Relaxed surfaces of Zr4CuO2 (Cmcm)

Miller indices refer to the conventional cell with roughly a = 3.4 Å, b = 10.9 Å, c = 11.2 Å. A slab's termination, or an adsorbate's site, needn't be the most stable one. Unless it was free, the lattice is the bulk crystal's, which may come from another functional.

A (130) slab (10 Cu, 20 O and 40 Zr atoms), relaxed in PBEsol:
70
Lattice="7.4315 0 0 0 11.2732 0 0 0 26.6395" pbc="T T F"
Cu 6.96 8.455 7.451
Zr 2.121 8.455 7.832
Zr 4.873 6.858 7.984
Zr 4.873 10.052 7.984
O 2.632 6.343 8.08
O 2.632 10.567 8.08
O 5.806 0.731 8.536
O 5.806 4.906 8.536
Zr 0.478 5.658 8.566
Zr 0.478 11.252 8.566
Zr 3.54 1.191 8.957
Cu 1.396 2.818 9.026
Zr 3.54 4.445 8.957
Zr 6.207 2.818 9.1
Cu 4.666 8.455 10.014
Zr 7.305 8.455 10.046
Zr 2.59 6.829 10.38
Zr 2.59 10.081 10.38
O 0.361 6.365 10.595
O 0.361 10.545 10.595
Zr 5.651 0.024 10.822
Zr 5.651 5.612 10.822
O 3.496 0.733 11.151
O 3.496 4.903 11.151
Zr 1.26 1.275 11.354
Zr 1.26 4.361 11.354
Zr 3.994 2.818 11.572
Cu 6.568 2.818 11.722
Cu 2.414 8.455 12.493
Zr 5.05 8.455 12.6
Zr 0.324 6.833 12.777
Zr 0.324 10.077 12.777
O 5.522 6.351 13.018
O 5.522 10.559 13.018
Zr 3.373 0 13.32
Zr 3.373 5.637 13.32
O 1.223 0.714 13.622
O 1.223 4.923 13.622
Zr 6.421 1.197 13.863
Zr 6.421 4.44 13.863
Zr 1.696 2.818 14.039
Cu 4.332 2.818 14.147
Cu 0.178 8.455 14.918
Zr 2.752 8.455 15.068
Zr 5.486 6.912 15.286
Zr 5.486 9.998 15.286
O 3.249 6.37 15.489
O 3.249 10.54 15.489
Zr 1.095 5.661 15.818
Zr 1.095 11.249 15.818
O 6.385 0.728 16.044
O 6.385 4.908 16.044
Zr 4.155 1.193 16.259
Zr 4.155 4.444 16.259
Cu 2.079 2.818 16.626
Zr 6.872 2.818 16.594
Zr 0.539 8.455 17.54
Cu 5.35 8.455 17.613
Zr 3.206 6.828 17.682
Zr 3.206 10.082 17.682
Zr 6.268 0.021 18.073
Zr 6.268 5.616 18.073
O 0.94 6.368 18.104
O 0.94 10.542 18.104
O 4.114 0.706 18.56
O 4.114 4.931 18.56
Zr 1.873 1.221 18.656
Zr 1.873 4.416 18.656
Zr 4.625 2.818 18.808
Cu 7.218 2.818 19.188

A (001) slab (2 Cu, 4 O and 8 Zr atoms), relaxed in PBEsol with the first 5 atoms held:
14
Lattice="3.3742 0 0 1.6871 5.4416 0 0 0 25.5617" pbc="T T F"
Zr 1.687 2.599 11.928
O 3.374 4.077 12.425
Zr 0 0 13.137
O 1.687 1.365 13.848
Zr 3.374 2.843 14.345
Zr 3.374 0.101 7.786
O 3.374 4.12 8.094
Zr 1.687 2.699 8.573
Cu 3.374 1.394 10.279
Zr 3.374 4.725 10.313
Cu 1.687 4.252 15.842
Zr 1.687 0.791 16.001
Zr 3.374 2.926 17.469
O 1.687 1.891 17.901

A (011) slab (6 Cu, 12 O and 24 Zr atoms), relaxed in PBEsol with the first 17 atoms held:
42
Lattice="3.3742 0 0 0 15.6694 0 0 0 26.5191" pbc="T T F"
O 1.687 3.068 11.144
Zr 0 13.874 11.189
Zr 1.687 8.494 11.415
Zr 1.687 0.829 11.59
Cu 0 6.427 11.591
O 0 9.878 12.133
Zr 0 3.504 12.621
Zr 1.687 11.338 12.621
O 0 12.798 13.108
Cu 0 0.58 13.65
Zr 1.687 6.178 13.651
Zr 1.687 14.182 13.826
O 1.687 3.94 14.097
Zr 0 8.803 14.052
Zr 1.687 1.984 15.104
O 0 6.847 15.059
Zr 0 12.274 15.33
Cu 1.687 2.422 7.6
Zr 0 4.657 7.683
Zr 0 12.997 7.817
O 1.687 6.135 8.114
Zr 1.687 15.316 8.796
Zr 0 7.411 8.906
O 1.687 8.927 9.122
Zr 0 2.428 9.714
Zr 0 10.339 9.848
Cu 1.687 12.412 9.756
O 0 0.191 10.222
Zr 1.687 5.026 10.157
Zr 0 4.632 15.543
Cu 1.687 10.185 15.59
O 1.687 13.664 16.056
Zr 0 15.205 16.431
Zr 1.687 7.259 16.521
O 1.687 0.868 17.126
Cu 1.687 4.269 17.55
Zr 0 2.223 17.668
Zr 0 9.896 17.697
Zr 1.687 12.556 17.89
O 0 7.766 17.961
Zr 0 5.859 18.716
O 1.687 10.669 18.71

A (012) slab (10 Cu, 20 O and 40 Zr atoms), relaxed in PBEsol:
70
Lattice="3.3742 0 0 0 24.5124 0 0 0 27.4963" pbc="T T F"
O 0 3.379 7.709
Zr 1.687 4.261 8.44
Cu 1.687 24.257 8.384
Zr 0 12.576 8.58
Zr 0 16.301 8.579
O 1.687 17.791 8.622
O 1.687 20.728 8.63
Zr 0 7.109 8.92
Zr 1.687 9.974 8.876
Zr 0 1.69 9.01
Zr 0 19.255 8.983
Zr 0 22.304 8.952
Cu 1.687 14.408 9.352
O 0 11.024 10.047
O 1.687 7.996 10.071
Cu 0 4.675 10.599
Zr 1.687 17.331 10.906
Zr 1.687 21.071 10.985
O 0 22.631 11.14
O 0 1.218 11.174
Zr 0 9.053 11.159
Zr 1.687 24.186 11.187
Zr 1.687 11.892 11.297
Zr 1.687 2.774 11.406
Zr 0 14.724 11.387
Zr 1.687 6.434 11.638
Cu 0 19.151 11.841
O 1.687 15.823 12.499
O 0 12.758 12.568
Cu 1.687 9.442 13.224
Zr 0 22.23 13.34
Zr 0 1.424 13.45
Zr 1.687 13.865 13.641
O 1.687 2.95 13.681
Zr 0 4.479 13.748
Zr 0 16.736 13.748
O 1.687 6.009 13.815
Zr 1.687 19.607 13.855
Zr 0 7.535 14.046
Zr 0 11.241 14.156
Cu 1.687 24.029 14.272
O 0 20.714 14.929
O 1.687 17.648 14.998
Cu 0 14.32 15.655
Zr 1.687 2.525 15.858
Zr 1.687 6.185 16.09
Zr 0 18.748 16.11
Zr 1.687 21.579 16.2
O 0 7.74 16.322
Zr 1.687 9.285 16.309
Zr 0 24.419 16.337
O 0 10.84 16.356
Zr 1.687 12.4 16.511
Zr 1.687 16.14 16.59
Cu 0 4.284 16.897
O 1.687 0.963 17.425
O 0 22.447 17.45
Cu 1.687 19.063 18.145
Zr 0 7.269 18.486
Zr 0 11.168 18.545
Zr 0 14.216 18.513
Zr 0 1.849 18.577
Zr 1.687 23.498 18.62
O 1.687 12.743 18.866
O 1.687 15.68 18.874
Zr 0 17.17 18.917
Zr 0 20.896 18.917
Zr 1.687 4.698 19.056
Cu 1.687 9.214 19.113
O 0 5.579 19.787

A (131) slab (10 Cu, 20 O and 40 Zr atoms), relaxed in PBEsol with the first 22 atoms held:
70
Lattice="7.4315 0 0 2.298 11.5408 0 0 0 26.616" pbc="T T F"
O 4.984 9.324 11.425
Zr 2.835 9.954 11.876
O 8.119 10.584 12.327
Zr 5.887 11.02 12.657
Zr 4.917 5.214 12.819
Cu 7.025 6.86 12.828
O 2.686 4.68 12.936
Zr 2.222 6.83 12.966
Zr 7.969 3.919 13.083
Zr 6.285 1.008 13.199
O 5.821 3.159 13.229
Cu 1.482 0.978 13.337
Zr 3.589 2.624 13.346
Zr 4.917 8.359 13.508
O 2.686 8.795 13.838
Zr 7.969 9.425 14.289
O 5.821 10.055 14.74
Zr 3.589 10.491 15.07
Zr 2.619 4.685 15.232
Cu 4.727 6.331 15.241
O 7.819 4.151 15.35
Zr 7.355 6.301 15.379
O 2.754 0.28 7.728
Zr 0.736 0.618 7.904
Cu 4.143 7.901 7.966
O 7.277 5.697 8.103
Zr 2.055 6.246 8.124
O 3.023 4.251 8.258
Zr 6.754 7.807 8.299
Zr 3.437 2.087 8.42
Cu 6.054 2.183 8.434
Zr 5.126 4.965 8.46
Zr 0.778 3.661 8.573
Zr 2.035 9.402 8.748
O 7.236 9.767 9.001
Zr 5.156 10.511 9.426
O 2.987 11.135 9.869
Zr 8.167 11.529 10.185
Cu 1.869 7.395 10.433
Zr 7.216 5.705 10.462
Zr 4.514 7.394 10.497
Zr 2.848 4.436 10.649
O 4.988 5.225 10.592
Zr 1.151 1.527 10.812
O 8.115 3.665 10.813
Cu 3.768 1.479 10.917
Zr 5.865 3.098 10.929
Zr 7.216 8.878 11.143
Zr 5.675 3.381 15.519
O 3.519 2.596 15.588
Zr 3.996 0.442 15.681
Cu 6.634 0.44 15.734
Zr 1.29 2.098 15.747
Zr 2.632 7.796 15.958
O 7.852 8.245 16.261
Zr 5.676 8.857 16.722
O 3.508 9.598 17.097
Zr 8.701 9.979 17.435
Zr 7.779 4.156 17.595
Zr 3.387 2.881 17.734
Zr 5.105 5.687 17.697
Zr 1.712 0.012 17.941
O 5.515 3.562 17.911
Cu 2.471 5.758 17.85
Zr 6.416 1.572 18.064
O 1.219 2.129 18.108
Cu 6.598 11.445 18.219
Zr 7.687 7.314 18.279
O 5.575 7.544 18.665
Zr 3.658 8.329 18.803

A (112) slab (8 Cu, 16 O and 32 Zr atoms), relaxed in PBEsol:
56
Lattice="5.6971 0 0 1.9984 12.9859 0 0 0 26.1866" pbc="T T F"
Cu 1.13 2.481 7.829
Zr 2.861 4.404 7.806
O 5.843 12.903 7.843
O 1.619 6.002 8.297
Zr 4.476 1.693 8.683
Zr 3.961 12.874 8.697
Zr 6.656 11.36 8.98
Zr 5.655 4.862 9.086
Zr 1.263 7.931 9.101
Zr 3.791 9.835 9.1
O 3.845 3.632 9.599
Cu 4.481 7.448 9.795
Zr 1.948 2.599 10.292
Zr 2.721 5.536 10.32
O 1.87 9.721 10.292
O 4.85 11.404 10.266
Cu 0.191 0.615 10.631
O 0.814 4.498 11.07
Zr 3.453 0.136 11.493
Zr 2.995 11.22 11.535
Zr 4.682 3.277 11.679
Zr 5.712 9.756 11.674
Zr 2.735 8.283 11.823
Zr 5.853 6.475 11.881
O 2.886 2.08 12.365
Cu 3.456 5.908 12.844
Zr 1.709 3.911 13.047
Zr 0.991 1.077 13.14
O 6.506 8.173 13.093
O 3.889 9.801 13.094
Cu 6.939 12.065 13.343
O 5.511 2.908 13.821
Zr 4.542 11.499 14.306
Zr 1.963 9.69 14.364
Zr 3.715 1.71 14.507
Zr 4.683 8.217 14.513
Zr 4.944 4.852 14.694
Zr 1.703 6.753 14.651
O 1.886 0.489 15.116
Cu 2.509 4.372 15.555
Zr 0.751 2.389 15.895
O 5.545 6.57 15.92
O 2.828 8.253 15.895
Zr 1.977 12.438 15.867
Cu 5.914 10.525 16.392
O 4.552 1.355 16.588
Zr 2.741 0.126 17.101
Zr 6.604 8.138 17.087
Zr 3.435 10.042 17.086
Zr 3.739 6.613 17.207
Zr 3.921 3.295 17.504
Zr 6.434 5.1 17.489
O 3.079 11.972 17.89
O 4.552 5.07 18.343
Zr 5.535 0.583 18.381
Cu 1.57 2.506 18.357

A (010) slab (4 Cu, 8 O and 16 Zr atoms), relaxed in PBEsol:
28
Lattice="3.3742 0 0 0 11.2732 0 0 0 25.6393" pbc="T T F"
Zr 0 0.999 7.741
Zr 0 4.637 7.741
Cu 1.687 2.818 8.646
O 0 6.395 8.78
O 0 10.514 8.78
Zr 0 8.455 9.325
Zr 1.687 5.663 10.123
Zr 1.687 11.247 10.123
Zr 0 2.818 10.737
Cu 1.687 8.455 11.281
O 0 0.705 11.505
O 0 4.931 11.505
Zr 0 6.881 12.699
Zr 0 10.029 12.699
Zr 1.687 1.244 12.941
Zr 1.687 4.393 12.941
O 1.687 6.342 14.134
O 1.687 10.568 14.134
Cu 0 2.818 14.358
Zr 1.687 8.455 14.903
Zr 0 0.027 15.517
Zr 0 5.61 15.517
Zr 1.687 2.818 16.314
O 1.687 0.759 16.859
O 1.687 4.878 16.859
Cu 0 8.455 16.993
Zr 1.687 6.636 17.898
Zr 1.687 10.274 17.898

A (011) slab (6 Cu, 12 O and 24 Zr atoms), relaxed in PBEsol:
42
Lattice="3.3742 0 0 0 15.6694 0 0 0 25.7822" pbc="T T F"
Zr 0 13.857 7.564
O 1.687 2.823 7.74
Zr 1.687 0.782 7.799
Cu 0 6.34 7.888
Zr 1.687 8.55 7.981
O 0 9.947 8.42
Zr 0 3.477 8.861
Zr 1.687 11.302 9.107
O 0 12.848 9.478
Cu 0 0.596 9.84
Zr 1.687 6.23 9.962
Zr 1.687 14.213 10.209
O 1.687 3.883 10.349
Zr 0 8.86 10.469
Zr 1.687 1.937 11.424
O 0 6.854 11.403
Zr 0 12.291 11.721
Zr 0 4.597 11.779
Cu 1.687 10.238 11.964
O 1.687 13.666 12.425
Zr 1.687 7.283 12.891
Zr 0 15.118 12.891
O 1.687 0.901 13.357
Cu 1.687 4.328 13.818
Zr 0 9.969 14.004
Zr 0 2.275 14.061
O 0 7.712 14.379
Zr 1.687 12.629 14.359
Zr 0 5.707 15.313
O 1.687 10.683 15.433
Zr 1.687 0.353 15.573
Zr 1.687 8.336 15.82
Cu 0 13.97 15.943
O 0 1.718 16.304
Zr 1.687 3.264 16.675
Zr 0 11.089 16.921
O 0 4.619 17.363
Zr 1.687 6.016 17.801
Cu 0 8.226 17.894
O 1.687 11.743 18.042
Zr 1.687 13.784 17.983
Zr 0 0.709 18.218

A (041) slab (16 Cu, 32 O and 64 Zr atoms), relaxed in PBEsol:
112
Lattice="6.7484 0 0 1.6871 23.1938 0 0 0 25.5794" pbc="T T F"
Zr 1.687 17.686 7.882
Cu 1.688 20.514 7.862
Cu 5.06 20.626 7.885
Zr 3.376 5.273 8.017
Zr 6.747 5.278 8.012
O 3.365 11.202 8.005
O 6.757 11.203 8.007
Zr 3.374 1.797 8.642
Zr 6.748 1.796 8.629
O 3.37 7.195 8.679
O 6.752 7.195 8.681
Zr 3.383 9.306 8.845
Zr 6.739 9.307 8.848
Zr 1.688 12.119 8.928
Zr 5.06 12.086 8.899
O 3.409 17.325 8.989
O 6.714 17.324 8.989
Zr 3.348 22.451 8.974
Zr 6.775 22.451 8.974
Zr 3.268 15.109 9.051
Zr 6.855 15.109 9.052
Cu 1.683 3.713 9.323
Cu 5.066 3.711 9.325
Zr 3.351 19.547 9.754
Zr 6.771 19.547 9.754
Zr 1.689 6.792 10.15
Zr 5.06 6.793 10.147
O 3.375 13.182 10.075
O 6.748 13.182 10.075
O 3.374 0.228 10.168
O 6.748 0.239 10.187
Zr 5.061 17.231 10.43
Cu 1.688 9.822 10.716
Cu 5.06 9.824 10.732
Zr 1.687 17.203 10.654
Zr 1.694 1.262 11.321
Zr 5.054 1.262 11.321
O 1.687 19.382 11.346
O 5.061 19.364 11.264
Zr 3.374 4.229 11.353
Zr 6.748 4.231 11.351
Zr 5.061 14.009 11.377
Zr 5.061 21.578 11.385
Zr 1.687 14.038 11.458
Zr 1.687 21.596 11.472
O 3.375 6.411 11.657
O 6.748 6.411 11.655
Zr 3.371 11.658 11.793
Zr 6.752 11.657 11.793
Cu 3.468 15.942 12.186
Cu 6.655 15.942 12.186
Zr 3.372 8.572 12.392
Zr 6.75 8.573 12.392
O 3.374 2.304 12.499
O 6.748 2.319 12.474
Zr 3.428 18.991 12.79
Zr 6.695 18.991 12.79
O 1.687 12.47 13.106
O 5.061 12.484 13.081
Zr 1.685 6.216 13.187
Zr 5.063 6.216 13.188
Cu 3.468 22.04 13.393
Cu 6.655 22.04 13.393
Zr 1.684 3.131 13.787
Zr 5.065 3.131 13.786
O 1.688 8.377 13.925
O 5.061 8.378 13.922
Zr 6.748 0.75 14.122
Zr 1.687 16.386 14.108
Zr 3.374 0.78 14.202
Zr 1.687 10.558 14.228
Zr 5.061 10.56 14.226
Zr 5.061 16.404 14.195
O 1.687 18.601 14.234
Zr 3.382 13.527 14.259
Zr 6.741 13.527 14.258
O 5.061 18.619 14.315
Cu 3.375 4.965 14.848
Cu 6.747 4.967 14.863
Zr 1.687 20.78 14.926
Zr 5.061 20.751 15.15
Zr 3.376 7.996 15.433
Zr 6.747 7.997 15.43
O 1.687 14.549 15.393
O 5.061 14.56 15.411
O 1.687 1.607 15.504
O 5.061 1.606 15.504
Zr 3.351 18.436 15.825
Zr 6.771 18.436 15.825
Cu 3.37 11.077 16.255
Cu 6.753 11.075 16.256
Zr 3.268 22.873 16.528
Zr 6.855 22.873 16.528
Zr 3.348 15.531 16.605
Zr 6.775 15.531 16.605
O 3.409 20.658 16.59
O 6.714 20.658 16.59
Zr 3.375 2.702 16.681
Zr 6.748 2.669 16.651
Zr 1.696 5.481 16.732
Zr 5.052 5.483 16.735
O 1.683 7.594 16.898
O 5.065 7.594 16.9
Zr 1.687 12.993 16.95
Zr 5.062 12.991 16.937
O 1.679 3.586 17.572
O 5.07 3.586 17.574
Zr 1.689 9.511 17.567
Zr 5.06 9.515 17.563
Cu 5.062 17.356 17.695
Cu 1.686 17.469 17.718
Zr 1.687 20.297 17.698

A (133) slab (12 Cu, 24 O and 48 Zr atoms), relaxed in PBEsol with the first 32 atoms held:
84
Lattice="7.4315 0 0 -0.5374 13.4917 0 0 0 27.2866" pbc="T T F"
Cu 6.487 7.547 11.411
Zr 1.684 7.47 11.529
Zr 2.298 10.777 11.629
Zr 3.449 0.592 11.729
Cu 6.078 0.515 11.847
O 0.15 11.204 12.275
Zr 0.754 2.049 12.444
O 2.985 2.59 12.526
Zr 4.38 8.703 12.583
Zr 5.133 3.352 12.661
Zr 5.35 11.493 12.74
O -0.15 4.115 12.797
Zr 2.082 4.656 12.878
O 2.148 8.993 13.047
Cu 4.189 6.19 13.476
Zr 6.818 6.112 13.593
Zr 0 9.42 13.693
Zr 0.614 12.727 13.793
Cu 3.242 12.649 13.911
O 5.283 9.846 14.34
Zr 5.887 0.692 14.508
O 0.687 1.233 14.59
Zr 2.082 7.346 14.647
Zr 2.835 1.995 14.726
Zr 3.052 10.136 14.804
O 4.984 2.758 14.861
Zr 7.215 3.299 14.943
O -0.15 7.636 15.111
Cu 1.891 4.833 15.54
Zr 4.52 4.755 15.658
Zr 5.133 8.062 15.758
Zr 5.747 11.369 15.858
Cu 3.316 3.302 7.704
Zr 7.345 0.152 7.861
Zr 0.715 3.398 7.86
O 0.119 5.445 8.229
O 5.254 0.306 8.256
Zr 5.351 4.777 8.416
Zr 3.125 0.649 8.557
O 4.429 6.831 8.63
Zr 1.43 11.305 8.604
Zr 2.251 6.028 8.714
Zr 6.649 7.338 8.816
O 6.712 11.75 8.894
Cu 1.343 8.775 9.225
Zr 3.92 8.76 9.519
Zr 5.738 1.951 9.631
Zr 4.623 12.139 9.649
Cu 0.993 1.825 9.833
O 2.436 12.537 10.179
Zr 3.044 3.353 10.333
Zr 6.679 10.072 10.435
O 5.285 3.955 10.481
Zr 0.002 4.724 10.566
Zr 0.242 12.849 10.71
O 2.169 5.45 10.807
Zr 4.385 5.995 10.829
O 4.472 10.305 10.979
Cu 0.957 11.318 15.954
O 2.952 8.527 16.415
Zr 3.041 12.85 16.552
O 5.254 13.384 16.584
Zr -0.236 5.983 16.686
Zr 0.528 0.622 16.806
O 2.675 1.426 16.918
Zr 0.727 8.841 16.882
Zr 4.906 2.008 17.082
O 4.966 6.27 17.249
Cu 7.008 3.502 17.523
Zr 2.18 3.422 17.831
Zr 2.753 6.728 17.8
Zr 3.486 10.075 17.878
Cu 6.044 10.047 18.181
O 0.671 7.172 18.305
Zr 0.751 11.502 18.548
O 2.985 12.003 18.741
Zr 5.162 12.807 18.67
Zr 4.911 4.598 18.782
Zr 6.055 7.515 18.753
O 2.891 5.007 18.944
Zr 2.601 0.559 18.96
O -0.164 13.405 19.128
Zr 7.282 1.935 19.527
Cu 4.707 1.934 19.706

A (012) slab (10 Cu, 20 O and 40 Zr atoms), relaxed in PBEsol with the first 24 atoms held:
70
Lattice="3.3742 0 0 0 24.5124 0 0 0 26.863" pbc="T T F"
O 0 1.187 11.258
Zr 1.687 11.904 11.262
O 0 22.621 11.266
Zr 1.687 24.16 11.262
Zr 0 14.767 11.384
Zr 1.687 2.727 11.496
Zr 1.687 6.425 11.598
Cu 0 19.177 11.855
O 0 12.788 12.522
O 1.687 15.851 12.505
Cu 1.687 9.462 13.172
Zr 0 22.214 13.428
Zr 0 1.399 13.531
Zr 1.687 13.872 13.643
O 1.687 2.94 13.769
Zr 0 4.479 13.765
O 1.687 6.019 13.761
Zr 0 16.736 13.765
Zr 1.687 19.599 13.887
Zr 0 7.559 13.999
Zr 0 11.257 14.101
Cu 1.687 24.009 14.358
O 1.687 17.62 15.024
O 0 20.683 15.008
O 0 3.272 7.769
O 1.687 6.185 7.809
Cu 1.687 24.239 8.427
Zr 1.687 4.226 8.459
Zr 0 12.594 8.555
Zr 0 16.33 8.589
O 1.687 17.818 8.638
O 1.687 20.754 8.688
Zr 0 7.07 8.752
Zr 1.687 9.978 8.888
Zr 0 19.28 9.01
Zr 0 22.32 9.037
Zr 0 1.628 9.102
Cu 1.687 14.423 9.346
O 1.687 7.952 10.014
O 0 11.032 10.016
Cu 0 4.649 10.59
Zr 1.687 17.361 10.919
Zr 1.687 21.075 11.045
Zr 0 9.059 11.113
Cu 0 14.29 15.655
Zr 1.687 2.577 15.933
Zr 1.687 6.193 16.006
Zr 0 18.722 16.152
O 0 7.721 16.274
Zr 1.687 9.257 16.288
O 0 10.813 16.315
Zr 1.687 21.584 16.267
Zr 0 24.444 16.435
Zr 1.687 12.37 16.499
Zr 1.687 16.1 16.605
Cu 0 4.377 16.963
O 1.687 1.007 17.5
O 0 22.457 17.522
Cu 1.687 19.048 18.193
Zr 0 7.146 18.424
Zr 0 11.102 18.518
Zr 0 14.161 18.52
Zr 0 2.018 18.615
Zr 1.687 23.527 18.676
O 1.687 12.679 18.86
O 1.687 15.629 18.886
Zr 0 17.126 18.932
Zr 0 20.892 18.968
Zr 1.687 4.645 19.077
Cu 1.687 9.106 19.106

A (152) slab (12 Cu, 24 O and 48 Zr atoms), relaxed in PBEsol:
84
Lattice="10.0384 0 0 -4.3675 11.8519 0 0 0 25.3676" pbc="T T F"
O 2.415 3.757 7.82
Zr 1.677 5.675 7.787
Zr 2.665 1.713 7.988
Cu 3.606 7.491 8.155
Cu 5.162 1.293 8.347
Zr 2.916 11.479 8.254
O 5.02 10.983 8.385
Zr 1.225 8.92 8.524
O -0.89 9.521 8.468
Zr 4.437 4.242 8.576
Zr -2.961 10.206 8.568
O 6.591 4.802 8.72
Zr 6.098 6.916 9.057
Zr 7.162 2.664 9.213
Zr -1.259 5.153 9.227
Zr -0.27 1.003 9.39
O -0.671 3.124 9.65
Zr -0.021 11.02 9.878
Zr 1.505 3.679 10.043
Cu 0.769 6.724 9.959
Zr 4.362 9.619 10.029
O 2.179 10.329 9.974
O 6.489 8.796 10.136
Zr -1.323 8.279 10.202
Cu 2.141 0.619 10.266
O 3.715 4.291 10.633
Zr 3.354 6.457 10.565
Zr 4.329 2.089 10.86
Zr 5.94 4.645 11.067
Zr 6.933 0.289 11.25
O 6.57 2.46 11.356
Cu -1.954 6.106 11.593
Zr -2.855 10.32 11.705
Zr 8.72 3.102 11.832
O 3.674 8.286 11.783
Zr 1.51 9.073 11.752
O -0.655 9.749 11.823
Cu 9.485 0.119 11.855
Zr 5.905 7.676 12.016
O 0.857 3.714 12.28
Zr 0.514 5.871 12.424
Zr 1.508 1.572 12.636
Zr 3.088 4.07 12.731
Zr -0.285 11.622 12.944
O 3.739 1.928 13.087
Zr 4.362 9.818 13.352
Zr 5.915 2.539 13.536
Cu 5.15 5.523 13.512
O 0.884 7.745 13.544
Zr -1.282 8.421 13.616
O 6.593 9.207 13.584
Zr 3.084 7.174 13.662
Cu 2.183 11.387 13.774
O 8.064 3.182 14.011
Zr 7.702 5.353 14.118
Zr 8.694 0.997 14.3
Zr 0.267 3.553 14.508
O 0.882 1.351 14.734
Zr -3.125 11.037 14.803
Cu 2.455 5.023 15.101
O 3.778 8.697 15.232
Zr 1.552 9.215 15.166
Zr 3.091 1.962 15.325
Zr 5.905 7.875 15.338
O -1.95 7.164 15.394
Cu -0.54 10.77 15.409
Zr 0.25 6.474 15.49
O 5.267 2.518 15.718
Zr 4.867 4.639 15.978
Zr 5.855 0.488 16.14
Zr 7.473 2.978 16.155
Zr 4.169 10.578 16.311
O 8.044 0.84 16.648
Zr 0.159 1.4 16.792
Zr 3.19 7.287 16.8
Zr -0.996 8.574 16.843
O 1.119 7.973 16.9
Cu -0.566 4.348 17.021
O 5.247 6.511 16.982
Zr 7.351 6.014 17.114
Cu -3.377 10.002 17.213
Zr 1.931 3.928 17.379
O 2.181 1.885 17.547
Zr -1.449 11.819 17.58
